Relaxed structures: F-43m GaSb(111)B on R-3c Al2O3(0001)

4 cells of GaSb(111)B on 3 of Al2O3(0001), with [10-1] along [10-10]; the film is strained by −4.8% and −4.8% in the plane and +2.6% along its normal. The learned potential PET-MAD placed the film on the substrate, for up to three pairs of terminations. DFT then relaxed up to 6 Å on each side of the interface, with the rest of the substrate held and the rest of the film rigid, and the same atoms of each slab alone.

The interface (48 Al, 28 Ga, 72 O and 28 Sb atoms), relaxed in r2SCAN+rVV10:
176
Lattice="0 8.2256 0 -7.1236 -4.1128 0 0 0 53.76" pbc="T T F"
Al -2.374 -1.37 6.622
Al -4.748 2.742 6.622
Al 0.001 2.742 6.622
O -6.32 -2.845 6.815
O -4.053 -1.332 6.814
O -6.249 0.062 6.814
O -1.5 0.062 6.814
O -3.945 1.268 6.815
O -6.427 2.781 6.814
O -1.678 2.781 6.814
O -3.874 4.175 6.814
O -1.571 5.381 6.815
Al -2.374 1.37 7.697
Al -4.749 5.483 7.697
Al 0 5.483 7.697
Al -4.749 0 7.961
Al 0 0 7.961
Al -2.374 4.112 7.961
O -5.489 -1.463 8.961
O -3.112 0.089 8.961
O -5.646 1.371 8.962
O -0.896 1.371 8.962
O -3.115 2.649 8.961
O -5.486 4.202 8.961
O -0.737 4.202 8.961
O -3.271 5.484 8.962
O -0.74 6.762 8.961
Al -4.749 2.741 9.836
Al 0 2.741 9.836
Al -2.374 6.854 9.836
Al -4.749 -2.742 10.293
Al -2.375 1.371 10.293
Al 0 5.484 10.293
O -6.396 -2.631 11.138
O -3.829 -1.371 11.138
O -6.396 -0.111 11.138
O -1.647 -0.111 11.138
O -4.022 1.482 11.138
O -6.203 2.742 11.138
O -1.454 2.742 11.138
O -4.022 4.001 11.138
O -1.647 5.595 11.138
Al -4.749 0 11.976
Al 0 0 11.976
Al -2.374 4.113 11.976
Al -2.374 -1.371 12.459
Al -4.749 2.742 12.459
Al 0 2.742 12.459
O -5.476 -1.259 13.297
O -3.295 0 13.297
O -5.476 1.26 13.297
O -0.727 1.259 13.297
O -3.102 2.853 13.297
O -5.669 4.113 13.297
O -0.92 4.113 13.297
O -3.102 5.372 13.297
O -0.727 6.966 13.297
Al -4.749 -2.742 14.135
Al -2.374 1.371 14.135
Al 0 5.484 14.135
Al -4.749 0 14.618
Al 0 0 14.618
Al -2.374 4.113 14.618
O -6.203 -2.742 15.456
O -4.022 -1.482 15.456
O -6.396 0.111 15.456
O -1.647 0.111 15.456
O -3.829 1.371 15.456
O -6.396 2.63 15.456
O -1.647 2.631 15.456
O -4.022 4.224 15.456
O -1.454 5.484 15.456
Al -2.374 -1.371 16.294
Al -4.749 2.742 16.294
Al 0 2.742 16.294
Al -4.749 -2.742 16.776
Al -2.374 1.371 16.776
Al 0 5.484 16.776
O -5.669 -1.371 17.615
O -3.102 -0.111 17.615
O -5.476 1.482 17.615
O -0.727 1.482 17.615
O -3.295 2.742 17.615
O -5.476 4.001 17.615
O -0.727 4.001 17.615
O -3.102 5.595 17.615
O -0.92 6.855 17.615
Al -4.751 -0.009 18.45
Al -7.115 4.115 18.449
Al -2.381 4.119 18.45
Al -7.105 -1.353 18.939
Al -4.774 2.749 18.939
Al -2.368 6.83 18.939
O -6.414 -2.833 19.785
O -3.995 -1.254 19.786
O -6.206 0.025 19.771
O -1.471 0.017 19.788
O -3.998 1.266 19.788
O -6.417 2.838 19.771
O -1.654 2.83 19.788
O -3.837 4.087 19.786
O -1.625 5.362 19.771
Al -2.374 1.371 20.553
Al -4.748 -2.742 20.776
Al 0 5.484 20.798
Al -4.735 0.006 21.055
Al -0.011 0.009 21.054
Al -2.376 4.098 21.055
O -5.412 -1.405 21.875
O -5.593 1.32 21.931
O -5.573 4.239 21.869
O -0.809 4.184 21.931
O -3.259 5.391 21.872
O -0.723 6.835 21.931
O -3.073 0.036 22.049
O -0.867 1.433 22.047
O -3.181 2.643 22.051
Al -6.967 -1.229 22.541
Al -4.949 2.806 22.54
Al -2.331 6.65 22.542
Ga -2.37 1.371 23.234
Sb -6.161 -0.82 25.145
Sb -5.691 3.333 25.137
Sb -2.428 5.767 25.154
Sb -2.341 1.369 25.75
Ga -4.776 -2.724 26.238
Ga -4.891 1.179 26.277
Ga -1.288 3.695 26.284
Ga -0.919 7.482 26.293
Sb -4.751 -2.728 28.877
Sb -4.765 1.357 28.903
Sb -1.201 3.469 28.905
Sb -1.155 7.55 28.911
Ga -3.562 -0.673 29.888
Ga 0 1.383 29.888
Ga -3.562 3.44 29.888
Ga 0 5.496 29.888
Sb -3.562 -0.673 32.523
Sb 0 1.383 32.523
Sb -3.562 3.439 32.523
Sb 0 5.496 32.523
Ga -5.936 -0.673 33.506
Ga -2.375 1.383 33.506
Ga -5.936 3.44 33.506
Ga -2.375 5.496 33.506
Sb -5.937 -0.673 36.141
Sb -2.375 1.383 36.141
Sb -5.937 3.439 36.141
Sb -2.375 5.496 36.141
Ga -4.749 -2.729 37.125
Ga -1.187 -0.673 37.125
Ga -4.749 1.384 37.125
Ga -1.187 3.44 37.125
Sb -4.749 -2.73 39.76
Sb -1.187 -0.673 39.76
Sb -4.749 1.383 39.76
Sb -1.187 3.439 39.76
Ga -3.562 -0.673 40.744
Ga 0 1.383 40.744
Ga -3.562 3.44 40.744
Ga 0 5.496 40.744
Sb -3.545 -0.669 43.353
Sb -0.012 1.369 43.353
Sb -3.566 3.441 43.404
Sb -0.015 5.514 43.352
Ga -5.939 -0.668 44.279
Ga -2.371 1.38 44.413
Ga -5.95 3.442 44.41
Ga -2.374 5.508 44.412
Sb -5.939 -0.681 46.937
Sb -2.174 1.032 47.072
Ga -4.649 1.538 47.145
Sb -6.326 3.432 47.071
Ga -1.382 3.433 47.148
Ga -4.65 5.327 47.141
Sb -2.174 5.835 47.07

The strained slab of F-43m GaSb(111)B alone (28 Ga and 28 Sb atoms), relaxed in r2SCAN+rVV10:
56
Lattice="0 8.2256 0 -7.1236 -4.1128 0 0 0 38.4" pbc="T T F"
Ga -1.191 3.436 7.49
Sb -5.915 3.476 8.856
Sb -5.952 -0.679 9.188
Sb -2.365 1.402 9.188
Sb -2.372 5.479 9.191
Ga -4.855 1.467 10.17
Ga -4.825 5.367 10.205
Ga -1.061 7.503 10.168
Ga -1.205 3.406 10.388
Sb -1.182 -0.664 12.829
Sb -4.745 1.393 12.83
Sb -4.75 -2.729 12.854
Sb -1.184 3.447 12.95
Ga -3.565 -0.677 13.872
Ga -0.003 1.38 13.872
Ga -3.565 3.436 13.872
Ga -0.003 5.492 13.872
Sb -3.565 -0.677 16.507
Sb -0.003 1.379 16.507
Sb -3.565 3.436 16.507
Sb -0.003 5.492 16.507
Ga -5.939 -0.677 17.49
Ga -2.377 1.38 17.49
Ga -5.939 3.436 17.49
Ga -2.377 5.492 17.49
Sb -5.939 -0.677 20.125
Sb -2.378 1.379 20.125
Sb -5.939 3.436 20.125
Sb -2.378 5.492 20.125
Ga -4.752 -2.733 21.109
Ga -1.19 -0.677 21.109
Ga -4.752 1.38 21.109
Ga -1.19 3.436 21.109
Sb -4.752 -2.734 23.744
Sb -1.19 -0.677 23.744
Sb -4.752 1.379 23.744
Sb -1.19 3.436 23.744
Ga -3.565 -0.677 24.727
Ga -0.003 1.38 24.727
Ga -3.565 3.436 24.727
Ga -0.003 5.492 24.727
Sb -3.548 -0.673 27.337
Sb -0.015 1.365 27.337
Sb -0.018 5.51 27.336
Sb -3.569 3.438 27.388
Ga -5.941 -0.672 28.263
Ga -2.374 1.376 28.397
Ga -5.953 3.438 28.394
Ga -2.377 5.504 28.396
Sb -5.942 -0.685 30.921
Sb -2.177 1.028 31.056
Ga -4.652 1.534 31.129
Sb -6.329 3.428 31.054
Ga -1.385 3.43 31.132
Ga -4.653 5.323 31.125
Sb -2.177 5.831 31.054

The interface (48 Al, 28 Ga, 72 O and 28 Sb atoms), relaxed in r2SCAN+rVV10:
176
Lattice="0 8.2256 0 -7.1236 -4.1128 0 0 0 57.6" pbc="T T F"
Al -2.374 -1.37 7.072
Al -4.748 2.742 7.072
Al 0.001 2.742 7.072
O -6.32 -2.845 7.265
O -4.053 -1.332 7.265
O -6.249 0.062 7.265
O -1.5 0.062 7.265
O -3.945 1.268 7.265
O -6.427 2.781 7.265
O -1.678 2.781 7.265
O -3.874 4.175 7.265
O -1.571 5.381 7.265
Al -2.374 1.37 8.148
Al -4.749 5.483 8.148
Al 0 5.483 8.148
Al -4.749 0 8.411
Al 0 0 8.411
Al -2.374 4.112 8.411
O -5.489 -1.463 9.411
O -3.112 0.089 9.412
O -5.646 1.371 9.413
O -0.896 1.371 9.413
O -3.115 2.649 9.411
O -5.486 4.202 9.412
O -0.737 4.202 9.412
O -3.271 5.484 9.413
O -0.74 6.762 9.411
Al -4.749 2.741 10.287
Al 0 2.741 10.287
Al -2.374 6.854 10.287
Al -4.749 -2.742 10.743
Al -2.375 1.371 10.743
Al 0 5.484 10.743
O -6.396 -2.631 11.589
O -3.829 -1.371 11.589
O -6.396 -0.111 11.589
O -1.647 -0.111 11.589
O -4.022 1.482 11.589
O -6.203 2.742 11.589
O -1.454 2.742 11.589
O -4.022 4.001 11.589
O -1.647 5.595 11.589
Al -4.749 0 12.427
Al 0 0 12.427
Al -2.374 4.113 12.427
Al -2.374 -1.371 12.91
Al -4.749 2.742 12.91
Al 0 2.742 12.91
O -5.476 -1.259 13.748
O -3.295 0 13.748
O -5.476 1.26 13.748
O -0.727 1.259 13.748
O -3.102 2.853 13.748
O -5.669 4.113 13.748
O -0.92 4.113 13.748
O -3.102 5.372 13.748
O -0.727 6.966 13.748
Al -4.749 -2.742 14.586
Al -2.374 1.371 14.586
Al 0 5.484 14.586
Al -4.749 0 15.068
Al 0 0 15.068
Al -2.374 4.113 15.068
O -6.203 -2.742 15.907
O -4.022 -1.482 15.907
O -6.396 0.111 15.907
O -1.647 0.111 15.907
O -3.829 1.371 15.907
O -6.396 2.63 15.907
O -1.647 2.631 15.907
O -4.022 4.224 15.907
O -1.454 5.484 15.907
Al -2.374 -1.371 16.745
Al -4.749 2.742 16.745
Al 0 2.742 16.745
Al -4.749 -2.742 17.227
Al -2.374 1.371 17.227
Al 0 5.484 17.227
O -5.669 -1.371 18.065
O -3.102 -0.111 18.065
O -5.476 1.482 18.065
O -0.727 1.482 18.065
O -3.295 2.742 18.065
O -5.476 4.001 18.065
O -0.727 4.001 18.065
O -3.102 5.595 18.065
O -0.92 6.855 18.065
Al -4.747 0 18.906
Al -0.002 0.002 18.908
Al -2.374 4.111 18.907
Al -7.12 -1.369 19.375
Al -4.753 2.744 19.373
Al -2.375 6.85 19.376
O -6.382 -2.837 20.242
O -4.016 -1.28 20.24
O -1.471 -0.001 20.23
O -4.014 1.276 20.231
O -1.639 2.838 20.232
O -3.851 4.116 20.244
O -6.227 0.005 20.253
O -6.389 2.83 20.256
O -1.632 5.387 20.253
Al -4.749 -2.741 21.242
Al -2.373 1.369 21.206
Al -0.003 5.482 21.266
Al -4.754 0.007 21.499
Al -2.364 4.114 21.502
Al -0.007 8.217 21.502
O -5.435 -1.404 22.398
O -3.172 0.105 22.354
O -5.614 1.316 22.413
O -0.882 1.312 22.361
O -3.072 2.694 22.361
O -5.566 4.221 22.401
O -0.802 4.195 22.417
O -3.245 5.412 22.401
O -0.715 6.819 22.413
Al -4.747 2.757 22.636
Al -7.11 -1.389 22.659
Al -2.394 -1.371 22.674
Sb -3.554 3.267 25.424
Sb -3.313 -0.588 25.457
Sb -0.022 1.516 25.463
Ga -5.531 -1.021 26.704
Ga -2.277 1.419 26.742
Ga -5.665 3.942 26.732
Ga -2.841 5.415 26.688
Sb -5.791 -0.595 29.298
Sb -2.324 1.426 29.335
Sb -5.969 3.482 29.308
Sb -2.257 5.43 29.274
Ga -1.22 -0.669 30.292
Ga -4.686 1.488 30.3
Ga -1.04 3.41 30.295
Ga -4.656 5.504 30.262
Sb -4.671 -2.695 32.919
Sb -1.109 -0.638 32.919
Sb -4.671 1.418 32.919
Sb -1.109 3.475 32.919
Ga -7.046 -2.694 33.902
Ga -3.484 -0.638 33.902
Ga -7.046 1.419 33.902
Ga -3.484 3.475 33.902
Sb -7.046 -2.694 36.537
Sb -3.484 -0.638 36.537
Sb -7.046 1.418 36.537
Sb -3.484 3.475 36.537
Ga -5.858 -0.638 37.521
Ga -2.296 1.419 37.521
Ga -5.858 3.475 37.521
Ga -2.296 5.532 37.521
Sb -5.858 -0.638 40.156
Sb -2.296 1.418 40.156
Sb -5.858 3.475 40.156
Sb -2.296 5.531 40.156
Ga -4.671 -2.694 41.139
Ga -1.109 -0.638 41.139
Ga -4.671 1.419 41.139
Ga -1.109 3.475 41.139
Sb -4.671 -2.695 43.775
Sb -1.109 -0.638 43.775
Sb -4.671 1.418 43.775
Sb -1.109 3.475 43.775
Ga -3.484 -0.636 44.419
Ga -7.058 -2.671 44.876
Ga -7.058 1.396 44.878
Ga -3.456 3.475 44.877
Sb -3.486 -0.655 46.891
Sb -7.113 1.3 47.64
Sb -0.001 1.545 47.638
Sb -3.35 3.462 47.633
Ga -5.863 3.484 47.889
Ga -5.481 -0.636 48.536
Ga -2.489 1.081 48.526
Ga -2.482 5.84 48.535
Sb -3.476 -0.647 50.449

The strained slab of F-43m GaSb(111)B alone (28 Ga and 28 Sb atoms), relaxed in r2SCAN+rVV10:
56
Lattice="0 8.2256 0 -7.1236 -4.1128 0 0 0 38.4" pbc="T T F"
Sb -3.425 -0.551 6.681
Sb -0.048 1.376 6.698
Sb -3.457 3.33 6.696
Ga -5.611 -1.098 7.96
Ga -2.309 1.383 8.014
Ga -5.618 3.885 7.999
Ga -2.815 5.503 7.957
Sb -5.879 -0.641 10.563
Sb -2.305 1.396 10.612
Sb -5.881 3.431 10.588
Sb -2.283 5.505 10.561
Ga -4.672 1.384 11.58
Ga -1.124 3.44 11.578
Ga -4.679 5.509 11.555
Ga -1.134 7.564 11.58
Sb -4.682 1.395 14.211
Sb -1.12 3.451 14.211
Sb -4.682 5.507 14.211
Sb -1.12 7.564 14.211
Ga -7.056 -2.718 15.194
Ga -3.494 -0.661 15.194
Ga -7.056 1.395 15.194
Ga -3.494 3.451 15.194
Sb -7.056 -2.718 17.829
Sb -3.494 -0.662 17.829
Sb -7.056 1.395 17.829
Sb -3.494 3.451 17.829
Ga -5.869 -0.661 18.813
Ga -2.307 1.395 18.813
Ga -5.869 3.451 18.813
Ga -2.307 5.508 18.813
Sb -5.869 -0.662 21.448
Sb -2.307 1.395 21.448
Sb -5.869 3.451 21.448
Sb -2.307 5.507 21.448
Ga -4.682 1.395 22.432
Ga -1.12 3.451 22.432
Ga -4.682 5.508 22.432
Ga -1.12 7.564 22.432
Sb -4.682 1.395 25.067
Sb -1.12 3.451 25.067
Sb -4.682 5.507 25.067
Sb -1.12 7.564 25.067
Ga -3.495 -0.66 25.712
Ga -7.068 -2.695 26.168
Ga -7.069 1.372 26.17
Ga -3.467 3.451 26.169
Sb -3.496 -0.679 28.183
Sb -0.011 1.521 28.93
Sb -3.361 3.438 28.925
Sb 0 5.389 28.932
Ga -5.874 3.46 29.181
Ga -5.492 -0.66 29.828
Ga -2.499 1.058 29.818
Ga -2.493 5.816 29.827
Sb -3.486 -0.671 31.742
